Relaxed surfaces of HfTi4N4 (C2/m)

Miller indices refer to the conventional cell with roughly a = 10.1 Å, b = 3.0 Å, c = 7.4 Å, beta = 119.5°. A slab's termination, or an adsorbate's site, needn't be the most stable one. Unless it was free, the lattice is the bulk crystal's, which may come from another functional.

A (101) slab with Hf beyond the crystal's formula (12 Hf, 44 N and 44 Ti atoms), relaxed in r2SCAN:
100
Lattice="3.0579 0 0 0 30.444 0 0 0 27.8544" pbc="T T F"
N 1.529 19.74 7.366
N 1.529 22.951 7.423
Hf 0 21.341 7.472
Ti 0 18.416 7.6
Ti 0 24.222 7.88
Hf 1.529 16.507 9.508
Ti 1.529 26.277 9.476
N 0 27.64 9.467
N 0 0.158 9.635
N 0 14.98 9.637
N 0 18.201 9.555
Ti 1.529 19.727 9.62
N 0 21.225 9.566
Ti 1.529 22.697 9.589
N 0 3.263 9.692
N 0 11.988 9.718
Ti 1.529 29.132 9.75
Hf 1.529 1.742 9.753
N 0 6.208 9.784
Ti 1.529 10.673 9.933
Ti 1.529 13.528 9.873
Ti 1.529 4.71 9.973
Ti 1.529 7.5 9.957
Ti 0 18.083 11.642
Ti 0 21.409 11.609
N 1.529 22.902 11.56
Ti 0 24.425 11.56
N 1.529 25.93 11.56
N 1.529 16.664 11.683
Hf 0 27.521 11.714
Ti 0 0.145 11.83
N 1.529 1.633 11.845
Ti 0 15.194 11.806
N 1.529 29.098 11.765
Ti 0 3.073 11.935
N 1.529 7.627 11.947
N 1.529 13.712 11.899
Ti 0 6.196 11.986
N 1.529 10.579 11.979
Hf 0 12.15 11.993
Ti 0 9.108 12.069
N 0 18.299 13.685
N 0 21.291 13.699
Hf 1.529 22.888 13.712
N 0 24.46 13.733
Ti 1.529 25.91 13.673
Ti 1.529 16.844 13.81
Ti 1.529 19.807 13.755
N 0 27.402 13.885
Ti 1.529 28.854 13.898
Ti 1.529 1.637 13.957
N 0 3.09 13.97
Ti 1.529 13.648 14.045
N 0 6.031 14.121
Hf 1.529 7.603 14.143
Ti 1.529 10.685 14.099
Ti 1.529 4.582 14.182
N 0 9.201 14.156
N 0 12.193 14.17
Ti 0 21.384 15.785
Hf 0 18.342 15.861
N 1.529 19.913 15.875
N 1.529 22.865 15.907
Ti 0 24.296 15.868
Ti 0 27.419 15.92
Ti 0 15.298 16.048
N 1.529 16.78 15.955
N 1.529 28.859 16.009
Ti 0 30.347 16.025
N 1.529 1.393 16.089
Hf 0 2.971 16.14
Ti 0 9.082 16.245
Ti 0 12.409 16.212
N 1.529 13.828 16.172
N 1.529 4.562 16.294
Ti 0 6.067 16.295
N 1.529 7.59 16.295
Ti 1.529 19.819 17.922
Ti 1.529 22.991 17.897
Ti 1.529 25.782 17.881
Ti 1.529 16.964 17.982
Ti 1.529 1.36 18.105
N 0 18.504 18.136
N 0 24.284 18.071
Hf 1.529 28.749 18.102
Ti 1.529 10.764 18.234
N 0 15.512 18.218
N 0 27.229 18.163
N 0 30.334 18.22
Ti 1.529 7.795 18.265
N 0 9.267 18.289
N 0 12.291 18.299
Hf 1.529 13.985 18.347
N 0 2.852 18.388
Ti 1.529 4.215 18.379
Ti 0 6.27 19.974
Ti 0 12.076 20.255
N 1.529 7.541 20.432
Hf 0 9.151 20.382
N 1.529 10.752 20.489

A (101) slab with HfN2Ti2 beyond the crystal's formula (6 Hf, 22 N and 22 Ti atoms), relaxed in r2SCAN:
50
Lattice="3.0579 0 0 0 15.222 0 0 0 25.718" pbc="T T F"
N 1.529 4.608 7.487
N 1.529 7.73 7.48
N 1.529 10.635 7.508
Hf 0 6.226 7.595
Ti 0 3.301 7.725
Ti 0 11.912 7.687
Ti 0 9.153 7.761
Hf 1.529 1.475 9.61
N 0 12.211 9.621
N 0 3.114 9.717
Ti 1.529 4.611 9.724
N 0 6.133 9.696
Ti 1.529 7.556 9.715
Ti 1.529 10.752 9.698
Ti 1.529 13.742 9.696
N 0 15.172 9.652
N 1.529 7.668 11.736
N 1.529 1.522 11.792
Ti 0 2.942 11.798
Ti 0 6.21 11.76
Ti 0 9.149 11.85
N 1.529 10.628 11.782
Hf 0 12.221 11.803
N 1.529 13.776 11.786
Ti 0 0.033 11.864
Ti 1.529 1.668 13.92
N 0 3.088 13.926
Ti 1.529 4.577 13.854
N 0 6.055 13.932
Hf 1.529 7.611 13.915
N 0 9.204 13.936
Ti 1.529 10.683 13.868
N 0 12.164 13.982
Ti 1.529 13.622 13.958
Ti 0 -0.001 15.994
N 1.529 1.495 16.001
Ti 0 6.089 16.022
Ti 0 9.08 16.02
Ti 0 12.276 16.003
N 1.529 13.699 16.022
Hf 0 3.135 16.108
N 1.529 4.659 16.066
N 1.529 7.621 16.097
Ti 1.529 1.309 17.993
Ti 1.529 7.92 18.031
Ti 1.529 10.679 17.957
Hf 1.529 13.606 18.123
N 0 0.001 18.231
N 0 9.196 18.21
N 0 12.101 18.238
